Relaxed structures: Cmcm Pd3Te2(110) on P63/mmc LaSeF(10-10)

2 cells of Pd3Te2(110) on 3 of LaSeF(10-10), with [001] along [0001]; the film is strained by +2.8% and −4.9% in the plane and +1.5% along its normal. The learned potential PET-MAD placed the film on the substrate, for up to three pairs of terminations. DFT then relaxed up to 6 Å on each side of the interface, with the rest of the substrate held and the rest of the film rigid, and the same atoms of each slab alone.

The interface (30 F, 30 La, 48 Pd, 30 Se and 32 Te atoms), relaxed in r2SCAN+rVV10:
170
Lattice="0 8.193 0 -12.6161 0 0 0 0 48" pbc="T T F"
F -8.41 2.047 6.79
F -4.205 2.047 6.79
F 0 2.047 6.79
La -10.514 2.048 8.002
La -6.308 2.048 8.002
La -2.103 2.048 8.002
Se -8.41 4.127 9.158
Se -4.205 4.127 9.158
Se 0 4.127 9.158
Se -8.41 8.161 9.158
Se -4.205 8.161 9.158
Se 0 8.161 9.158
F -10.512 2.046 10.361
F -6.306 2.046 10.361
F -2.101 2.046 10.361
La -10.514 6.142 10.352
La -6.309 6.142 10.352
La -2.103 6.142 10.352
La -12.615 2.049 11.569
La -8.409 2.049 11.569
La -4.204 2.049 11.569
F -8.41 6.142 11.594
F -4.204 6.142 11.594
F 0.001 6.142 11.594
Se -10.517 4.101 12.793
Se -6.311 4.101 12.793
Se -2.106 4.101 12.793
Se -10.517 8.185 12.792
Se -6.312 8.185 12.792
Se -2.106 8.185 12.792
F -8.411 2.048 14.007
F -4.205 2.048 14.007
F 0 2.048 14.007
La -8.411 6.145 14.007
La -4.205 6.145 14.007
La 0 6.145 14.007
La -10.513 2.048 15.221
La -6.308 2.048 15.221
La -2.103 2.048 15.221
F -10.513 6.145 15.221
F -6.308 6.145 15.221
F -2.103 6.145 15.221
Se -8.411 0 16.435
Se -4.205 0 16.435
Se 0 0 16.435
Se -8.411 4.096 16.435
Se -4.205 4.096 16.435
Se 0 4.096 16.435
F -10.513 2.048 17.648
F -6.308 2.048 17.648
F -2.103 2.048 17.648
La -10.513 6.145 17.648
La -6.308 6.145 17.648
La -2.103 6.145 17.648
La -8.411 2.048 18.862
La -4.205 2.048 18.862
La 0 2.048 18.862
F -8.411 6.145 18.862
F -4.205 6.145 18.862
F 0 6.145 18.862
Se -10.515 0.002 20.087
Se -6.306 0.009 20.084
Se -2.102 0.011 20.083
Se -10.515 4.091 20.075
Se -6.306 4.1 20.087
Se -2.103 4.103 20.088
F -8.409 2.049 21.272
F -0.003 2.048 21.278
F -4.205 2.072 21.276
La -8.416 6.135 21.29
La -0.003 6.139 21.296
La -4.196 6.172 21.305
La -10.513 2.067 22.495
La -6.304 2.064 22.5
La -2.109 2.072 22.504
F -10.516 6.114 22.509
F -6.314 6.165 22.51
F -2.093 6.192 22.532
Se -12.572 0.043 23.721
Se -8.445 0.035 23.701
Se -4.209 0.092 23.737
Se -8.397 4.034 23.729
Se -4.189 4.104 23.72
Se -0.027 4.06 23.715
La -10.534 6.096 24.883
La -6.339 6.174 24.858
La -2.074 6.195 24.91
F -8.397 6.106 26.014
F -4.257 6.281 26.033
F -12.611 6.128 26.058
Te -1.227 1.275 26.717
Te -7.33 1.15 26.841
Te -10.636 3.283 27.219
Te -4.404 3.273 27.309
Pd -9.674 0.863 28.02
Pd -3.435 0.853 28.064
Pd -9.716 5.609 28.149
Pd -3.371 5.665 28.098
Pd -8.216 3.247 28.346
Pd -1.972 3.273 28.367
Pd -1.216 7.407 28.479
Pd -7.504 7.314 28.602
Pd -12.231 1.803 28.862
Pd -5.909 1.815 29.032
Pd -12.231 4.738 28.954
Pd -5.932 4.764 28.984
Te -11.311 7.352 29.142
Te -5.008 7.342 29.269
Te -1.894 5.367 30.184
Te -8.212 5.285 30.294
Te -8.24 1.233 30.444
Te -1.915 1.26 30.413
Te -11.573 3.274 31.149
Te -5.225 3.287 31.218
Pd -10.738 0.658 31.365
Pd -10.673 5.88 31.437
Pd -4.375 0.681 31.46
Pd -4.327 5.869 31.499
Pd -2.761 3.338 32.021
Pd -9.115 3.307 32.059
Pd -8.364 7.374 32.291
Pd -2.04 7.376 32.298
Pd -6.818 1.773 32.76
Pd -0.51 1.773 32.76
Pd -6.819 4.823 32.76
Pd -0.511 4.823 32.76
Te -12.169 7.393 33.075
Te -5.861 7.393 33.075
Te -9.246 1.248 34.02
Te -2.938 1.248 34.02
Te -9.244 5.348 34.02
Te -2.936 5.348 34.02
Te -6.32 3.298 34.967
Te -0.012 3.298 34.967
Pd -11.669 0.72 35.285
Pd -5.361 0.72 35.285
Pd -11.668 5.871 35.282
Pd -5.36 5.871 35.282
Pd -10.15 3.295 35.788
Pd -3.841 3.295 35.788
Pd -9.382 7.417 35.967
Pd -3.074 7.417 35.967
Pd -7.872 1.806 36.581
Pd -1.564 1.806 36.581
Pd -7.827 4.806 36.581
Pd -1.519 4.806 36.581
Te -6.926 7.391 36.872
Te -0.618 7.391 36.872
Te -10.288 5.388 37.631
Te -3.98 5.388 37.631
Te -10.323 1.224 37.847
Te -4.015 1.224 37.847
Te -7.204 3.3 38.837
Te -0.896 3.3 38.837
Pd -6.332 0.705 39.096
Pd -0.024 0.705 39.096
Pd -6.314 5.997 39.125
Pd -0.006 5.997 39.125
Pd -10.98 3.339 39.441
Pd -4.672 3.339 39.441
Pd -10.309 7.431 39.744
Pd -4.001 7.431 39.744
Pd -8.836 1.658 39.966
Pd -2.529 1.658 39.966
Pd -8.788 5.027 39.999
Pd -2.48 5.027 39.999
Te -7.882 7.489 40.813
Te -1.574 7.489 40.813
Te -11.085 5.312 41.251
Te -4.777 5.312 41.251

The strained slab of Cmcm Pd3Te2(110) alone (48 Pd and 32 Te atoms), relaxed in r2SCAN+rVV10:
80
Lattice="0 8.193 0 -12.6161 0 0 0 0 28" pbc="T T F"
Te -7.472 1.173 6.811
Te -1.164 1.172 6.811
Te -10.704 3.341 7.223
Te -4.396 3.341 7.223
Pd -9.751 0.906 8.061
Pd -3.443 0.905 8.061
Pd -9.739 5.663 8.095
Pd -3.431 5.662 8.095
Pd -8.28 3.274 8.322
Pd -1.972 3.274 8.322
Pd -7.572 7.355 8.554
Pd -1.264 7.355 8.554
Pd -12.261 1.845 8.927
Pd -5.953 1.845 8.927
Pd -12.272 4.77 8.949
Pd -5.963 4.769 8.949
Te -11.353 7.353 9.152
Te -5.045 7.352 9.152
Te -8.246 5.307 10.226
Te -1.938 5.307 10.227
Te -8.268 1.248 10.43
Te -1.96 1.248 10.43
Te -11.596 3.272 11.165
Te -5.288 3.272 11.165
Pd -10.76 0.662 11.383
Pd -4.452 0.662 11.383
Pd -10.7 5.88 11.416
Pd -4.392 5.88 11.417
Pd -9.143 3.308 12.042
Pd -2.835 3.308 12.042
Pd -8.407 7.365 12.284
Pd -2.099 7.365 12.284
Pd -6.867 1.754 12.742
Pd -0.558 1.754 12.742
Pd -6.867 4.804 12.742
Pd -0.559 4.804 12.742
Te -12.218 7.373 13.057
Te -5.91 7.373 13.057
Te -9.295 1.228 14.001
Te -2.987 1.228 14.001
Te -9.292 5.329 14.002
Te -2.984 5.329 14.002
Te -6.368 3.279 14.949
Te -0.06 3.279 14.949
Pd -11.718 0.701 15.267
Pd -5.41 0.701 15.267
Pd -11.716 5.851 15.264
Pd -5.408 5.851 15.264
Pd -10.198 3.276 15.77
Pd -3.89 3.276 15.77
Pd -9.43 7.398 15.949
Pd -3.122 7.398 15.949
Pd -7.92 1.787 16.562
Pd -1.612 1.787 16.562
Pd -7.875 4.786 16.563
Pd -1.567 4.786 16.563
Te -6.975 7.372 16.854
Te -0.667 7.372 16.854
Te -10.336 5.369 17.613
Te -4.028 5.369 17.613
Te -10.371 1.204 17.829
Te -4.063 1.204 17.829
Te -7.252 3.28 18.819
Te -0.944 3.28 18.819
Pd -6.381 0.685 19.078
Pd -0.073 0.685 19.078
Pd -6.362 5.978 19.107
Pd -0.054 5.978 19.107
Pd -11.028 3.319 19.423
Pd -4.72 3.319 19.423
Pd -10.358 7.412 19.726
Pd -4.05 7.412 19.726
Pd -8.885 1.639 19.948
Pd -2.577 1.639 19.948
Pd -8.837 5.008 19.981
Pd -2.529 5.008 19.981
Te -7.93 7.47 20.795
Te -1.622 7.47 20.795
Te -11.133 5.292 21.232
Te -4.825 5.292 21.232

The interface (30 F, 30 La, 48 Pd, 30 Se and 32 Te atoms), relaxed in r2SCAN+rVV10:
170
Lattice="0 8.193 0 -12.6161 0 0 0 0 48" pbc="T T F"
F -8.41 2.047 6.928
F -4.205 2.047 6.928
F 0 2.047 6.928
La -10.514 2.048 8.14
La -6.308 2.048 8.14
La -2.103 2.048 8.14
Se -8.41 4.127 9.296
Se -4.205 4.127 9.296
Se 0 4.127 9.296
Se -8.41 8.161 9.296
Se -4.205 8.161 9.296
Se 0 8.161 9.296
F -10.512 2.046 10.499
F -6.306 2.046 10.499
F -2.101 2.046 10.499
La -10.514 6.142 10.49
La -6.309 6.142 10.49
La -2.103 6.142 10.49
La -12.615 2.049 11.707
La -8.409 2.049 11.707
La -4.204 2.049 11.707
F -8.41 6.142 11.732
F -4.204 6.142 11.732
F 0.001 6.142 11.732
Se -10.517 4.101 12.931
Se -6.311 4.101 12.931
Se -2.106 4.101 12.931
Se -10.517 8.185 12.93
Se -6.312 8.185 12.93
Se -2.106 8.185 12.93
F -8.411 2.048 14.145
F -4.205 2.048 14.145
F 0 2.048 14.145
La -8.411 6.145 14.145
La -4.205 6.145 14.145
La 0 6.145 14.145
La -10.513 2.048 15.359
La -6.308 2.048 15.359
La -2.103 2.048 15.359
F -10.513 6.145 15.359
F -6.308 6.145 15.359
F -2.103 6.145 15.359
Se -8.411 0 16.573
Se -4.205 0 16.573
Se 0 0 16.573
Se -8.411 4.096 16.573
Se -4.205 4.096 16.573
Se 0 4.096 16.573
F -10.513 2.048 17.787
F -6.308 2.048 17.787
F -2.103 2.048 17.787
La -10.513 6.145 17.787
La -6.308 6.145 17.787
La -2.103 6.145 17.787
La -8.411 2.048 19.001
La -4.205 2.048 19.001
La 0 2.048 19.001
F -8.411 6.145 19.001
F -4.205 6.145 19.001
F 0 6.145 19.001
Se -10.513 0.004 20.227
Se -6.311 0.004 20.22
Se -2.1 0.005 20.218
Se -10.512 4.091 20.227
Se -6.314 4.089 20.216
Se -2.097 4.089 20.215
F -12.609 2.05 21.422
F -8.418 2.05 21.426
F -4.205 2.061 21.409
La -12.608 6.142 21.434
La -8.424 6.142 21.431
La -4.199 6.136 21.418
La -6.313 2.048 22.635
La -2.097 2.049 22.636
F -6.311 6.125 22.615
F -2.099 6.13 22.626
La -10.515 2.045 22.675
F -10.512 6.144 22.663
Se -4.205 0.032 23.806
Se -8.401 0.033 23.878
Se -0.009 0.034 23.865
Se -8.415 4.046 23.904
Se -4.202 4.043 23.876
Se -12.614 4.051 23.885
La -10.528 6.143 25.029
La -6.321 6.146 24.95
La -2.075 6.14 24.983
F -4.231 6.184 26.095
F -8.344 6.141 26.182
F -0.035 6.154 26.189
Te -10.597 1.794 26.989
Te -4.322 1.782 27.08
Pd -3.341 4.202 27.85
Pd -9.649 4.125 27.885
Pd -3.323 7.549 27.899
Pd -9.684 7.666 27.929
Pd -8.211 1.786 28.295
Pd -1.957 1.785 28.262
Pd -1.131 5.859 28.419
Pd -7.466 5.879 28.521
Pd -12.193 3.264 28.731
Pd -12.198 0.308 28.754
Pd -5.87 0.272 28.791
Pd -5.865 3.276 28.789
Te -11.202 5.866 29.01
Te -4.954 5.855 29.089
Te -1.864 3.839 29.996
Te -1.862 7.933 30.003
Te -8.164 3.808 30.083
Te -8.156 7.96 30.104
Te -11.543 1.786 30.925
Te -5.201 1.783 30.951
Pd -4.28 4.347 31.303
Pd -10.609 4.365 31.268
Pd -10.615 7.394 31.264
Pd -4.284 7.41 31.297
Pd -2.708 1.78 31.747
Pd -9.064 1.787 31.802
Pd -8.291 5.879 32.008
Pd -1.974 5.878 31.987
Pd -6.774 0.259 32.519
Pd -0.466 0.259 32.519
Pd -6.775 3.309 32.519
Pd -0.467 3.309 32.519
Te -12.126 5.879 32.834
Te -5.817 5.879 32.834
Te -9.2 3.833 33.779
Te -2.892 3.833 33.779
Te -9.203 7.926 33.779
Te -2.895 7.926 33.779
Te -12.584 1.784 34.726
Te -6.276 1.784 34.726
Pd -11.624 4.356 35.041
Pd -5.316 4.356 35.041
Pd -11.625 7.399 35.044
Pd -5.317 7.399 35.044
Pd -10.106 1.781 35.547
Pd -3.798 1.781 35.547
Pd -9.372 5.879 35.779
Pd -3.064 5.879 35.779
Pd -7.824 0.265 36.32
Pd -1.516 0.265 36.32
Pd -7.823 3.301 36.325
Pd -1.515 3.301 36.325
Te -6.894 5.877 36.669
Te -0.586 5.877 36.669
Te -10.284 3.847 37.483
Te -3.976 3.847 37.483
Te -10.283 7.909 37.482
Te -3.975 7.909 37.482
Te -7.263 1.777 38.559
Te -0.955 1.777 38.559
Pd -6.323 4.401 38.951
Pd -0.015 4.401 38.951
Pd -6.324 7.348 38.953
Pd -0.016 7.348 38.953
Pd -11.034 1.777 39.273
Pd -4.726 1.777 39.273
Pd -10.322 5.873 39.701
Pd -4.014 5.873 39.701
Pd -8.828 0.104 39.858
Pd -2.52 0.104 39.858
Pd -8.825 3.453 39.854
Pd -2.517 3.453 39.854
Te -7.837 5.874 40.655
Te -1.529 5.874 40.655
Te -11.128 3.727 41.112
Te -4.819 3.727 41.112
Te -11.131 8.018 41.116
Te -4.822 8.018 41.116

The strained slab of Cmcm Pd3Te2(110) alone (48 Pd and 32 Te atoms), relaxed in r2SCAN+rVV10:
80
Lattice="0 8.193 0 -12.6161 0 0 0 0 28" pbc="T T F"
Te -10.601 1.784 6.995
Te -4.293 1.784 6.995
Pd -9.646 4.17 7.818
Pd -3.338 4.17 7.817
Pd -9.647 7.591 7.819
Pd -3.338 7.591 7.819
Pd -8.254 1.784 8.245
Pd -1.946 1.784 8.245
Pd -7.497 5.881 8.378
Pd -1.188 5.881 8.378
Pd -12.2 0.299 8.696
Pd -5.891 0.299 8.696
Pd -12.199 3.27 8.695
Pd -5.89 3.269 8.695
Te -11.269 5.881 8.855
Te -4.961 5.88 8.854
Te -8.178 3.828 9.972
Te -1.87 3.828 9.972
Te -8.178 7.935 9.973
Te -1.87 7.935 9.974
Te -11.53 1.784 10.857
Te -5.222 1.784 10.857
Pd -4.312 4.375 11.15
Pd -10.621 7.385 11.148
Pd -4.314 7.384 11.147
Pd -10.62 4.374 11.15
Pd -9.05 1.786 11.7
Pd -2.742 1.786 11.7
Pd -8.304 5.881 11.914
Pd -1.996 5.881 11.914
Pd -6.782 0.261 12.424
Pd -0.474 0.261 12.424
Pd -6.783 3.311 12.425
Pd -0.475 3.311 12.425
Te -12.134 5.881 12.739
Te -5.826 5.881 12.739
Te -9.208 3.836 13.685
Te -2.9 3.836 13.685
Te -9.211 7.928 13.684
Te -2.903 7.928 13.684
Te -12.592 1.786 14.631
Te -6.284 1.786 14.631
Pd -11.632 4.358 14.946
Pd -5.324 4.358 14.946
Pd -11.634 7.401 14.949
Pd -5.326 7.401 14.949
Pd -10.114 1.783 15.452
Pd -3.806 1.783 15.452
Pd -9.38 5.881 15.684
Pd -3.072 5.881 15.684
Pd -7.832 0.267 16.225
Pd -1.524 0.267 16.225
Pd -7.831 3.304 16.23
Pd -1.523 3.304 16.23
Te -6.902 5.879 16.574
Te -0.594 5.879 16.574
Te -10.293 3.849 17.388
Te -3.985 3.849 17.388
Te -10.291 7.911 17.388
Te -3.983 7.911 17.388
Te -7.271 1.779 18.464
Te -0.963 1.779 18.464
Pd -6.332 4.403 18.856
Pd -0.023 4.403 18.856
Pd -6.332 7.35 18.858
Pd -0.024 7.35 18.858
Pd -11.042 1.779 19.178
Pd -4.734 1.779 19.178
Pd -10.33 5.875 19.606
Pd -4.022 5.875 19.606
Pd -8.836 0.106 19.764
Pd -2.528 0.106 19.764
Pd -8.833 3.455 19.759
Pd -2.525 3.455 19.759
Te -7.845 5.876 20.56
Te -1.537 5.876 20.56
Te -11.136 3.729 21.017
Te -4.828 3.729 21.017
Te -11.139 8.021 21.021
Te -4.831 8.021 21.021

The interface (30 F, 30 La, 48 Pd, 30 Se and 32 Te atoms), relaxed in r2SCAN+rVV10:
170
Lattice="0 8.193 0 -12.6161 0 0 0 0 48" pbc="T T F"
F -8.41 2.047 6.6
F -4.205 2.047 6.6
F 0 2.047 6.6
La -10.514 2.048 7.811
La -6.308 2.048 7.811
La -2.103 2.048 7.811
Se -8.41 4.127 8.967
Se -4.205 4.127 8.967
Se 0 4.127 8.967
Se -8.41 8.161 8.968
Se -4.205 8.161 8.968
Se 0 8.161 8.968
F -10.512 2.046 10.17
F -6.306 2.046 10.17
F -2.101 2.046 10.17
La -10.514 6.142 10.162
La -6.309 6.142 10.162
La -2.103 6.142 10.162
La -12.615 2.049 11.378
La -8.409 2.049 11.378
La -4.204 2.049 11.378
F -8.41 6.142 11.403
F -4.204 6.142 11.403
F 0.001 6.142 11.403
Se -10.517 4.101 12.602
Se -6.311 4.101 12.602
Se -2.106 4.101 12.602
Se -10.517 8.185 12.601
Se -6.312 8.185 12.601
Se -2.106 8.185 12.601
F -8.411 2.048 13.816
F -4.205 2.048 13.816
F 0 2.048 13.816
La -8.411 6.145 13.816
La -4.205 6.145 13.816
La 0 6.145 13.816
La -10.513 2.048 15.03
La -6.308 2.048 15.03
La -2.103 2.048 15.03
F -10.513 6.145 15.03
F -6.308 6.145 15.03
F -2.103 6.145 15.03
Se -8.411 0 16.244
Se -4.205 0 16.244
Se 0 0 16.244
Se -8.411 4.096 16.244
Se -4.205 4.096 16.244
Se 0 4.096 16.244
F -10.513 2.048 17.458
F -6.308 2.048 17.458
F -2.103 2.048 17.458
La -10.513 6.145 17.458
La -6.308 6.145 17.458
La -2.103 6.145 17.458
La -8.411 2.048 18.672
La -4.205 2.048 18.672
La 0 2.048 18.672
F -8.411 6.145 18.672
F -4.205 6.145 18.672
F 0 6.145 18.672
Se -10.518 0.003 19.897
Se -6.308 0.007 19.889
Se -2.096 0.004 19.895
Se -10.518 4.094 19.897
Se -6.308 4.09 19.889
Se -2.096 4.092 19.895
F -12.614 2.048 21.1
F -8.412 2.048 21.087
F -4.203 2.048 21.084
La -12.607 6.144 21.112
La -8.428 6.144 21.106
La -4.194 6.145 21.097
La -10.51 2.047 22.322
La -6.307 2.047 22.312
La -2.103 2.048 22.319
F -10.523 6.144 22.345
F -6.307 6.144 22.27
F -2.092 6.144 22.311
Se -8.425 0.043 23.54
Se -4.19 0.058 23.544
Se -4.191 4.037 23.544
Se -8.425 4.051 23.54
Se -12.609 0.043 23.583
Se -12.609 4.053 23.584
La -6.317 6.142 24.613
La -10.553 6.144 24.719
La -2.075 6.144 24.668
F -4.35 6.143 25.813
F -8.239 6.143 25.881
F -0.042 6.145 25.945
Te -9.555 0.085 27.392
Te -9.558 4.004 27.388
Te -2.983 4.201 27.462
Te -2.987 8.09 27.459
Te -6.473 2.051 27.791
Te -0.135 2.044 27.898
Pd -3.956 2.049 28.519
Pd -5.404 4.383 28.629
Pd -11.838 4.505 28.576
Pd -11.836 7.778 28.578
Pd -5.406 7.909 28.629
Pd -10.34 2.046 29.011
Pd -9.6 6.141 29.08
Pd -3.296 6.147 29.264
Pd -7.939 0.579 29.558
Pd -1.647 0.596 29.626
Pd -7.94 3.522 29.557
Pd -1.645 3.49 29.626
Te -7.048 6.146 29.729
Te -0.761 6.141 29.952
Te -10.331 4.101 30.985
Te -10.329 8.184 30.985
Te -4.043 0.002 31.06
Te -4.042 4.091 31.059
Te -7.371 2.049 31.826
Te -1.048 2.046 31.875
Pd -6.521 4.68 32.033
Pd -6.522 7.609 32.034
Pd -0.163 4.645 32.134
Pd -0.164 7.641 32.131
Pd -11.213 2.045 32.693
Pd -4.905 2.045 32.693
Pd -10.479 6.144 32.925
Pd -4.171 6.144 32.925
Pd -8.957 0.523 33.428
Pd -2.649 0.523 33.428
Pd -8.958 3.574 33.428
Pd -2.65 3.574 33.428
Te -8 6.143 33.743
Te -1.692 6.143 33.743
Te -11.383 4.098 34.689
Te -5.075 4.098 34.689
Te -11.385 8.191 34.688
Te -5.077 8.191 34.688
Te -8.459 2.049 35.635
Te -2.151 2.049 35.635
Pd -7.499 4.621 35.95
Pd -1.191 4.621 35.95
Pd -7.5 7.663 35.953
Pd -1.192 7.663 35.953
Pd -12.281 2.043 36.464
Pd -5.973 2.043 36.464
Pd -11.524 6.141 36.674
Pd -5.216 6.141 36.674
Pd -9.987 0.555 37.25
Pd -3.679 0.555 37.25
Pd -9.986 3.534 37.256
Pd -3.678 3.534 37.256
Te -9.05 6.14 37.531
Te -2.742 6.14 37.531
Te -12.453 4.106 38.402
Te -6.144 4.106 38.402
Te -12.451 8.171 38.404
Te -6.143 8.171 38.404
Te -9.29 2.034 39.534
Te -2.981 2.034 39.534
Pd -8.381 4.674 39.733
Pd -2.073 4.674 39.733
Pd -8.38 7.594 39.739
Pd -2.072 7.594 39.739
Pd -6.745 2.04 39.956
Pd -0.437 2.04 39.956
Pd -12.335 6.134 40.136
Pd -6.027 6.134 40.136
Pd -10.925 0.312 40.5
Pd -4.617 0.312 40.5
Pd -10.92 3.76 40.491
Pd -4.612 3.76 40.491
Te -10.003 6.133 41.406
Te -3.695 6.133 41.406

The strained slab of Cmcm Pd3Te2(110) alone (48 Pd and 32 Te atoms), relaxed in r2SCAN+rVV10:
80
Lattice="0 8.193 0 -12.6161 0 0 0 0 28" pbc="T T F"
Te -9.466 4.229 7.006
Te -3.161 4.224 7.01
Te -9.465 8.067 7.008
Te -3.163 8.075 7.009
Te -6.523 2.054 7.464
Te -0.218 2.05 7.46
Pd -10.319 2.052 8.185
Pd -4.012 2.053 8.21
Pd -11.792 4.396 8.298
Pd -5.487 4.403 8.297
Pd -11.791 7.899 8.299
Pd -5.487 7.897 8.297
Pd -9.649 6.147 8.857
Pd -3.34 6.15 8.854
Pd -8.025 0.591 9.185
Pd -1.715 0.586 9.186
Pd -8.026 3.517 9.184
Pd -1.714 3.514 9.186
Te -0.782 6.147 9.46
Te -7.092 6.15 9.465
Te -10.37 0.006 10.67
Te -4.062 0.008 10.667
Te -10.371 4.094 10.67
Te -4.062 4.094 10.667
Te -7.401 2.053 11.453
Te -1.093 2.051 11.453
Pd -6.535 4.67 11.696
Pd -0.227 4.671 11.696
Pd -6.535 7.626 11.697
Pd -0.228 7.625 11.695
Pd -11.249 2.049 12.316
Pd -4.941 2.049 12.316
Pd -10.515 6.148 12.548
Pd -4.207 6.148 12.548
Pd -8.993 0.527 13.051
Pd -2.685 0.527 13.051
Pd -8.994 3.578 13.051
Pd -2.686 3.578 13.051
Te -8.037 6.147 13.366
Te -1.728 6.147 13.366
Te -11.422 0.002 14.311
Te -5.114 0.002 14.311
Te -11.419 4.102 14.311
Te -5.111 4.102 14.311
Te -8.495 2.053 15.258
Te -2.187 2.053 15.258
Pd -7.535 4.625 15.573
Pd -1.227 4.625 15.573
Pd -7.537 7.668 15.576
Pd -1.228 7.668 15.576
Pd -12.318 2.047 16.087
Pd -6.01 2.047 16.087
Pd -11.56 6.145 16.297
Pd -5.252 6.145 16.297
Pd -10.024 0.559 16.873
Pd -3.715 0.559 16.873
Pd -10.022 3.538 16.879
Pd -3.714 3.538 16.879
Te -9.087 6.144 17.153
Te -2.779 6.144 17.153
Te -12.489 4.11 18.024
Te -6.181 4.11 18.024
Te -12.487 8.175 18.027
Te -6.179 8.175 18.027
Te -9.326 2.038 19.157
Te -3.018 2.038 19.157
Pd -8.417 4.678 19.356
Pd -2.109 4.678 19.356
Pd -8.417 7.598 19.361
Pd -2.109 7.598 19.361
Pd -6.781 2.044 19.579
Pd -0.473 2.044 19.579
Pd -12.371 6.138 19.759
Pd -6.064 6.138 19.759
Pd -10.962 0.316 20.123
Pd -4.654 0.316 20.123
Pd -10.956 3.764 20.113
Pd -4.648 3.764 20.113
Te -10.04 6.137 21.029
Te -3.732 6.137 21.029
